Relaxed structures: P-3m1 AgScSe2(10-10) on I-42d CuInS2(101)

4 cells of AgScSe2(10-10) on 3 of CuInS2(101), with [0001] along [11-1]; the film is strained by +2.8% and −3.0% in the plane and +0.2% along its normal. The learned potential PET-MAD placed the film on the substrate, for up to three pairs of terminations. DFT then relaxed up to 6 Å on each side of the interface, with the rest of the substrate held and the rest of the film rigid, and the same atoms of each slab alone.

The interface (28 Ag, 30 Cu, 30 In, 60 S, 28 Sc and 56 Se atoms), relaxed in r2SCAN+rVV10:
232
Lattice="-2.7485 6.1944 0 -13.7427 -6.1944 0 0 0 61.44" pbc="T T F"
S -12.278 -4.136 6.875
S -9.529 2.058 6.875
S -4.032 2.058 6.875
Cu -13.749 -5.532 7.512
Cu -11 0.662 7.512
Cu -5.503 0.662 7.512
Cu -13.433 -2.775 8.164
Cu -7.936 -2.775 8.164
Cu -5.187 3.42 8.164
S -12.501 -0.626 8.343
S -7.004 -0.626 8.343
S -1.507 -0.626 8.343
In -11.098 -4.754 8.924
In -8.35 1.441 8.924
In -2.853 1.441 8.924
S -15.016 -2.957 9.707
S -9.519 -2.957 9.707
S -6.77 3.237 9.707
In -10.993 -1.04 10.292
In -5.496 -1.04 10.292
In -2.747 5.154 10.292
S -12.349 -5.336 11.031
S -9.6 0.859 11.031
S -4.103 0.859 11.031
Cu -13.73 -3.565 11.514
Cu -8.233 -3.566 11.514
Cu -5.484 2.629 11.514
S -12.528 -1.709 12.125
S -7.031 -1.709 12.125
S -4.282 4.486 12.125
Cu -13.743 0.145 12.741
Cu -8.246 0.145 12.741
Cu -2.749 0.145 12.741
S -9.62 -4.267 13.214
S -6.871 1.927 13.214
S -1.374 1.927 13.214
In -10.994 -2.343 13.973
In -5.497 -2.343 13.973
In -2.749 3.852 13.973
S -14.957 -0.489 14.588
S -9.46 -0.489 14.588
S -3.963 -0.489 14.588
In -13.743 -4.83 15.204
In -10.994 1.364 15.204
In -5.497 1.364 15.204
S -12.368 -2.906 15.963
S -6.871 -2.906 15.963
S -4.123 3.289 15.963
Cu -13.743 -1.123 16.436
Cu -8.246 -1.123 16.436
Cu -2.748 -1.123 16.436
S -12.528 0.73 17.052
S -7.031 0.73 17.052
S -1.534 0.73 17.052
Cu -10.994 -3.611 17.667
Cu -8.246 2.584 17.667
Cu -2.749 2.584 17.667
S -15.117 -1.828 18.14
S -9.62 -1.828 18.14
S -4.123 -1.828 18.14
In -13.743 -6.098 18.899
In -10.994 0.097 18.899
In -5.497 0.096 18.899
S -12.209 -4.244 19.515
S -9.46 1.95 19.515
S -3.963 1.95 19.515
In -13.743 -2.391 20.131
In -8.246 -2.391 20.131
In -5.497 3.803 20.131
S -12.368 -0.467 20.889
S -6.871 -0.467 20.889
S -1.374 -0.467 20.889
Cu -10.994 -4.878 21.362
Cu -8.246 1.316 21.362
Cu -2.749 1.316 21.362
S -9.78 -3.025 21.978
S -7.031 3.17 21.978
S -1.534 3.17 21.978
Cu -10.994 -1.171 22.594
Cu -5.497 -1.171 22.594
Cu -2.749 5.023 22.594
S -15.117 0.611 23.067
S -9.62 0.611 23.067
S -4.123 0.611 23.067
In -13.743 -3.659 23.825
In -8.246 -3.659 23.825
In -5.497 2.536 23.825
S -12.209 -1.805 24.441
S -6.712 -1.805 24.441
S -3.963 4.389 24.441
In -13.743 0.048 25.057
In -8.246 0.048 25.057
In -2.749 0.048 25.057
S -9.649 -4.179 25.795
S -1.337 1.947 25.776
S -6.874 1.958 25.829
Cu -2.622 3.766 26.154
Cu -11.046 -2.426 26.331
Cu -5.481 -2.414 26.308
S -15.274 -0.597 26.91
S -9.821 -0.547 26.861
S -4.21 -0.65 27.057
Cu -13.753 -4.949 27.489
Cu -10.966 1.366 27.469
Cu -5.527 1.184 27.576
S -4.039 2.974 27.711
S -12.43 -3.149 28.02
S -6.918 -3.012 28.039
In -13.771 -1.202 28.806
In -8.338 -1.062 28.782
In -5.234 4.825 28.824
S -12.226 0.621 29.221
S -1.236 0.697 29.292
S -6.827 0.755 29.454
In -10.848 -3.674 29.858
In -2.867 2.462 29.851
In -8.372 2.583 30.077
S -9.907 -1.532 30.654
S -15.09 -1.933 30.838
S -5.043 3.132 30.886
Se -10.486 1.877 31.686
Se -5.207 -1.807 32.012
Se -11.612 -4.617 32.219
Se -1.635 0.152 32.447
Ag -8.033 -1.729 32.489
Ag -14.169 -3.642 32.572
Sc -15.743 -0.614 33.116
Sc -5.329 4.023 33.217
Sc -12.052 0.67 33.393
Ag -10.757 -2.394 33.492
Ag -3.909 0.798 33.527
Sc -8.639 2.228 33.482
Se -13.271 -1.476 34.248
Se -2.933 3.34 34.242
Se -6.264 1.618 34.292
Se -9.621 -0.125 34.42
Se -13.387 -5.602 35.527
Se -9.903 -4.146 35.525
Se -6.561 -2.587 35.528
Se -3.171 -0.988 35.615
Ag -2.13 1.53 36.345
Ag -12.456 -3.18 36.472
Ag -5.617 -0.101 36.543
Sc -13.826 -0.154 36.634
Sc -6.886 2.958 36.643
Sc -3.49 4.563 36.615
Ag -8.966 -1.693 36.673
Sc -10.316 1.359 36.671
Se -14.853 -2.37 37.741
Se -11.417 -0.821 37.741
Se -7.981 0.727 37.741
Se -4.546 2.276 37.741
Se -11.659 -4.918 38.843
Se -8.223 -3.369 38.843
Se -4.787 -1.821 38.843
Se -1.352 -0.272 38.843
Ag -14.113 -4.031 39.978
Ag -10.677 -2.483 39.978
Sc -15.488 -0.934 39.977
Ag -7.241 -0.934 39.978
Sc -12.052 0.615 39.977
Ag -3.806 0.615 39.978
Sc -8.617 2.164 39.977
Sc -5.181 3.712 39.977
Se -13.135 -1.595 41.112
Se -9.699 -0.047 41.112
Se -6.263 1.502 41.112
Se -2.828 3.05 41.112
Se -13.377 -5.692 42.214
Se -9.941 -4.143 42.214
Se -6.505 -2.595 42.214
Se -3.07 -1.046 42.214
Ag -12.395 -3.257 43.349
Ag -8.959 -1.708 43.349
Sc -13.77 -0.159 43.348
Ag -5.524 -0.16 43.349
Sc -10.334 1.389 43.348
Ag -2.088 1.389 43.349
Sc -6.899 2.938 43.348
Sc -3.463 4.487 43.348
Se -14.853 -2.37 44.482
Se -11.417 -0.821 44.482
Se -7.981 0.727 44.482
Se -4.546 2.276 44.482
Se -11.659 -4.918 45.585
Se -8.223 -3.369 45.585
Se -4.787 -1.821 45.585
Se -1.352 -0.272 45.585
Ag -14.113 -4.031 46.719
Ag -10.677 -2.483 46.719
Sc -15.488 -0.934 46.718
Ag -7.241 -0.934 46.719
Sc -12.052 0.615 46.718
Ag -3.806 0.615 46.719
Sc -8.617 2.164 46.718
Sc -5.181 3.712 46.718
Se -13.135 -1.595 47.853
Se -9.699 -0.047 47.853
Se -6.263 1.502 47.853
Se -2.828 3.05 47.853
Se -13.377 -5.692 48.955
Se -9.941 -4.143 48.955
Se -6.505 -2.595 48.955
Se -3.07 -1.046 48.955
Ag -12.337 -3.373 50.145
Ag -8.901 -1.825 50.145
Ag -5.466 -0.276 50.145
Sc -13.765 -0.16 50.083
Ag -2.03 1.273 50.145
Sc -10.329 1.389 50.083
Sc -6.894 2.938 50.083
Sc -3.458 4.486 50.083
Se -14.806 -2.44 51.08
Se -11.371 -0.892 51.08
Se -7.935 0.657 51.08
Se -4.499 2.205 51.08
Se -11.588 -5.082 52.476
Se -8.153 -3.533 52.476
Se -4.717 -1.984 52.476
Se -1.281 -0.436 52.476
Ag -14.092 -4.087 53.301
Ag -10.657 -2.538 53.301
Ag -7.221 -0.99 53.301
Ag -3.785 0.559 53.301
Sc -15.315 -1.304 53.371
Sc -11.879 0.245 53.371
Sc -8.444 1.794 53.371
Sc -5.008 3.342 53.371
Se -13.039 -1.764 54.581
Se -9.603 -0.216 54.581
Se -6.168 1.333 54.581
Se -2.732 2.882 54.581

The strained slab of P-3m1 AgScSe2(10-10) alone (28 Ag, 28 Sc and 56 Se atoms), relaxed in r2SCAN+rVV10:
112
Lattice="-2.7485 6.1944 0 -13.7427 -6.1944 0 0 0 35.84" pbc="T T F"
Se -11.78 -4.721 6.735
Se -8.343 -3.179 6.728
Se -4.909 -1.626 6.732
Se -1.472 -0.078 6.731
Ag -14.182 -3.928 7.934
Ag -10.736 -2.374 7.932
Ag -7.311 -0.833 7.931
Sc -15.686 -0.542 7.916
Ag -3.875 0.717 7.931
Sc -12.252 1.006 7.916
Sc -8.816 2.555 7.915
Sc -5.38 4.105 7.915
Se -13.226 -1.412 8.803
Se -9.79 0.138 8.805
Se -6.357 1.688 8.8
Se -2.921 3.235 8.803
Se -13.445 -5.599 10.206
Se -10.009 -4.049 10.205
Se -6.574 -2.5 10.205
Se -3.137 -0.952 10.206
Ag -12.491 -3.1 11.028
Ag -9.053 -1.553 11.037
Ag -5.622 0.007 11.006
Ag -2.183 1.547 11.029
Sc -13.803 -0.127 11.216
Sc -10.367 1.422 11.216
Sc -6.933 2.973 11.218
Sc -3.496 4.519 11.216
Se -14.874 -2.349 12.318
Se -11.438 -0.8 12.318
Se -8.002 0.749 12.318
Se -4.567 2.297 12.318
Se -11.68 -4.897 13.421
Se -8.244 -3.348 13.421
Se -4.808 -1.799 13.421
Se -1.373 -0.251 13.421
Ag -14.134 -4.01 14.555
Ag -10.698 -2.462 14.555
Sc -15.509 -0.912 14.554
Ag -7.262 -0.913 14.555
Sc -12.073 0.636 14.554
Ag -3.827 0.636 14.555
Sc -8.637 2.185 14.554
Sc -5.202 3.733 14.554
Se -13.156 -1.574 15.689
Se -9.72 -0.026 15.689
Se -6.284 1.523 15.689
Se -2.849 3.071 15.689
Se -13.398 -5.671 16.791
Se -9.962 -4.122 16.791
Se -6.526 -2.574 16.791
Se -3.091 -1.025 16.791
Ag -12.416 -3.236 17.926
Ag -8.98 -1.687 17.926
Sc -13.791 -0.138 17.925
Ag -5.545 -0.139 17.926
Sc -10.355 1.41 17.925
Ag -2.109 1.41 17.926
Sc -6.92 2.959 17.925
Sc -3.484 4.508 17.925
Se -14.874 -2.349 19.059
Se -11.438 -0.8 19.059
Se -8.002 0.749 19.059
Se -4.567 2.297 19.059
Se -11.68 -4.897 20.162
Se -8.244 -3.348 20.162
Se -4.808 -1.799 20.162
Se -1.373 -0.251 20.162
Ag -14.134 -4.01 21.297
Ag -10.698 -2.462 21.297
Sc -15.509 -0.912 21.295
Ag -7.262 -0.913 21.297
Sc -12.073 0.636 21.295
Ag -3.827 0.636 21.297
Sc -8.637 2.185 21.295
Sc -5.202 3.733 21.295
Se -13.156 -1.574 22.43
Se -9.72 -0.026 22.43
Se -6.284 1.523 22.43
Se -2.849 3.071 22.43
Se -13.398 -5.671 23.532
Se -9.962 -4.122 23.532
Se -6.526 -2.574 23.532
Se -3.091 -1.025 23.532
Ag -12.358 -3.352 24.722
Ag -8.922 -1.804 24.722
Ag -5.487 -0.255 24.722
Sc -13.786 -0.138 24.66
Ag -2.051 1.294 24.722
Sc -10.35 1.41 24.66
Sc -6.914 2.959 24.66
Sc -3.479 4.507 24.66
Se -14.827 -2.419 25.657
Se -11.392 -0.871 25.657
Se -7.956 0.678 25.657
Se -4.52 2.227 25.657
Se -11.609 -5.061 27.053
Se -8.174 -3.512 27.053
Se -4.738 -1.963 27.053
Se -1.302 -0.415 27.053
Ag -14.113 -4.066 27.878
Ag -10.678 -2.517 27.878
Sc -15.336 -1.283 27.948
Ag -7.242 -0.969 27.878
Sc -11.9 0.266 27.948
Ag -3.806 0.58 27.878
Sc -8.464 1.815 27.948
Sc -5.029 3.363 27.948
Se -13.06 -1.743 29.159
Se -9.624 -0.194 29.159
Se -6.189 1.354 29.159
Se -2.753 2.903 29.159

The interface (28 Ag, 30 Cu, 30 In, 60 S, 28 Sc and 56 Se atoms), relaxed in r2SCAN+rVV10:
232
Lattice="-2.7485 6.1944 0 -13.7427 -6.1944 0 0 0 61.44" pbc="T T F"
S -12.39 -0.529 6.895
S -6.893 -0.529 6.895
S -1.396 -0.528 6.895
S -14.881 -2.906 8.096
S -9.383 -2.906 8.096
S -6.635 3.288 8.096
In -13.353 1.217 8.18
In -7.856 1.217 8.18
In -2.358 1.217 8.18
In -10.977 -1.175 8.76
In -5.48 -1.175 8.76
In -2.731 5.019 8.76
S -12.477 -5.368 9.677
S -9.729 0.827 9.677
S -4.232 0.827 9.677
Cu -13.845 -3.522 10.035
Cu -8.348 -3.522 10.035
Cu -5.6 2.672 10.035
S -12.506 -1.733 10.679
S -7.009 -1.733 10.679
S -4.26 4.461 10.679
Cu -13.725 0.115 11.282
Cu -8.227 0.115 11.282
Cu -2.73 0.115 11.282
S -9.634 -4.272 11.791
S -6.885 1.922 11.791
S -1.388 1.922 11.791
In -10.994 -2.343 12.539
In -5.497 -2.343 12.539
In -2.749 3.852 12.539
S -14.957 -0.489 13.155
S -9.46 -0.489 13.155
S -3.963 -0.489 13.155
In -13.743 -4.83 13.771
In -10.994 1.364 13.771
In -5.497 1.364 13.771
S -12.368 -2.906 14.53
S -6.871 -2.906 14.53
S -4.123 3.289 14.53
Cu -13.743 -1.123 15.002
Cu -8.246 -1.123 15.002
Cu -2.748 -1.123 15.002
S -12.528 0.73 15.618
S -7.031 0.73 15.618
S -1.534 0.73 15.618
Cu -10.994 -3.611 16.234
Cu -8.246 2.584 16.234
Cu -2.749 2.584 16.234
S -15.117 -1.828 16.707
S -9.62 -1.828 16.707
S -4.123 -1.828 16.707
In -13.743 -6.098 17.465
In -10.994 0.097 17.465
In -5.497 0.096 17.465
S -12.209 -4.244 18.081
S -9.46 1.95 18.081
S -3.963 1.95 18.081
In -13.743 -2.391 18.697
In -8.246 -2.391 18.697
In -5.497 3.803 18.697
S -12.368 -0.467 19.456
S -6.871 -0.467 19.456
S -1.374 -0.467 19.456
Cu -10.994 -4.878 19.929
Cu -8.246 1.316 19.929
Cu -2.749 1.316 19.929
S -9.78 -3.025 20.544
S -7.031 3.17 20.544
S -1.534 3.17 20.544
Cu -10.994 -1.171 21.16
Cu -5.497 -1.171 21.16
Cu -2.749 5.023 21.16
S -15.117 0.611 21.633
S -9.62 0.611 21.633
S -4.123 0.611 21.633
In -13.743 -3.659 22.392
In -8.246 -3.659 22.392
In -5.497 2.536 22.392
S -12.209 -1.805 23.008
S -6.712 -1.805 23.008
S -3.963 4.389 23.008
In -13.743 0.048 23.623
In -8.246 0.048 23.623
In -2.749 0.048 23.623
S -9.62 -4.222 24.382
S -6.871 1.973 24.382
S -1.374 1.973 24.382
Cu -10.994 -2.439 24.855
Cu -5.497 -2.439 24.855
Cu -2.749 3.755 24.855
S -15.277 -0.586 25.471
S -9.78 -0.586 25.471
S -4.282 -0.586 25.471
Cu -13.79 -4.96 26.12
Cu -10.983 1.267 26.051
Cu -5.507 1.274 26.113
S -12.401 -3.17 26.546
S -9.607 3.018 26.564
S -4.065 3.009 26.591
In -8.129 -1.172 27.201
In -13.774 -1.258 27.347
In -5.473 4.924 27.282
S -12.213 0.627 27.86
S -1.196 0.577 28.001
S -6.757 0.734 27.993
In -11.025 -3.738 28.528
In -2.792 2.4 28.673
In -8.401 2.473 28.695
S -9.698 -1.677 29.036
S -4.374 -1.638 29.116
S -15.041 -1.91 29.396
Cu -10.699 0.329 29.483
Cu -5.533 0.207 29.835
Cu -13.713 -6.14 29.918
Cu -5.451 3.932 30.403
S -11.962 -4.779 30.542
Cu -13.654 -3.266 30.498
Cu -8.57 -2.836 30.549
S -4.38 2.07 30.543
S -9.721 1.878 30.744
Se -2.05 -0.246 31.46
Se -6.21 -0.672 32.03
Se -9.912 -1.997 32.347
Ag -2.79 2.542 32.505
Se -13.916 -3.356 32.858
Sc -11.229 -4.149 33.105
Sc -7.495 -2.812 33.134
Sc -3.916 -1.371 33.213
Ag -8.699 0.284 33.161
Ag -5.43 1.599 33.332
Ag -12.314 -1.252 33.456
Sc -0.595 0.287 33.493
Se -11.416 1.195 34.14
Se -7.819 2.624 34.209
Se -14.728 -0.271 34.258
Se -4.301 4.024 34.354
Se -4.555 -0.078 35.425
Se -8.011 -1.561 35.489
Se -11.521 -3.046 35.59
Se -1.263 1.487 35.706
Ag -10.512 -0.563 36.314
Ag -13.995 -2.188 36.48
Ag -7.055 0.862 36.531
Sc -12.552 -5.327 36.644
Sc -9.138 -3.783 36.575
Sc -5.691 -2.275 36.6
Sc -2.218 -0.772 36.625
Ag -3.696 2.393 36.576
Se -12.934 0.148 37.716
Se -9.498 1.697 37.716
Se -6.063 3.245 37.716
Se -2.627 4.794 37.716
Se -13.176 -3.949 38.818
Se -9.74 -2.4 38.818
Se -6.304 -0.852 38.818
Se -2.869 0.697 38.818
Sc -10.821 -4.61 39.952
Sc -7.385 -3.062 39.952
Ag -12.194 -1.514 39.953
Sc -3.949 -1.513 39.952
Ag -8.758 0.035 39.953
Sc -0.514 0.035 39.952
Ag -5.323 1.584 39.953
Ag -1.887 3.132 39.953
Se -14.652 -0.626 41.086
Se -11.216 0.922 41.086
Se -7.781 2.471 41.086
Se -4.345 4.019 41.086
Se -11.458 -3.174 42.189
Se -8.022 -1.626 42.189
Se -4.587 -0.077 42.189
Se -1.151 1.471 42.189
Sc -12.539 -5.385 43.322
Sc -9.103 -3.836 43.322
Ag -13.912 -2.288 43.323
Sc -5.667 -2.288 43.322
Ag -10.476 -0.739 43.323
Sc -2.232 -0.739 43.322
Ag -7.041 0.809 43.323
Ag -3.605 2.358 43.323
Se -12.934 0.148 44.457
Se -9.498 1.697 44.457
Se -6.063 3.245 44.457
Se -2.627 4.794 44.457
Se -13.176 -3.949 45.559
Se -9.74 -2.4 45.559
Se -6.304 -0.852 45.559
Se -2.869 0.697 45.559
Sc -10.821 -4.61 46.693
Sc -7.385 -3.062 46.693
Ag -12.194 -1.514 46.694
Sc -3.949 -1.513 46.693
Ag -8.758 0.035 46.694
Sc -0.514 0.035 46.693
Ag -5.323 1.584 46.694
Ag -1.887 3.132 46.694
Se -14.652 -0.626 47.828
Se -11.216 0.922 47.828
Se -7.781 2.471 47.828
Se -4.345 4.019 47.828
Se -11.458 -3.174 48.93
Se -8.022 -1.626 48.93
Se -4.587 -0.077 48.93
Se -1.151 1.471 48.93
Sc -12.533 -5.385 50.058
Sc -9.098 -3.836 50.058
Ag -13.854 -2.404 50.12
Sc -5.662 -2.288 50.058
Ag -10.418 -0.856 50.12
Sc -2.226 -0.739 50.058
Ag -6.983 0.693 50.12
Ag -3.547 2.242 50.12
Se -12.888 0.077 51.054
Se -9.452 1.626 51.054
Se -6.016 3.174 51.054
Se -2.581 4.723 51.054
Se -13.105 -4.113 52.451
Se -9.669 -2.564 52.451
Se -6.234 -1.015 52.451
Se -2.798 0.533 52.451
Ag -12.174 -1.569 53.276
Ag -8.738 -0.021 53.276
Sc -13.396 1.214 53.346
Ag -5.302 1.528 53.276
Sc -9.961 2.762 53.346
Ag -1.867 3.077 53.276
Sc -6.525 4.311 53.346
Sc -3.089 5.86 53.346
Se -14.556 -0.795 54.556
Se -11.12 0.753 54.556
Se -7.684 2.302 54.556
Se -4.249 3.851 54.556
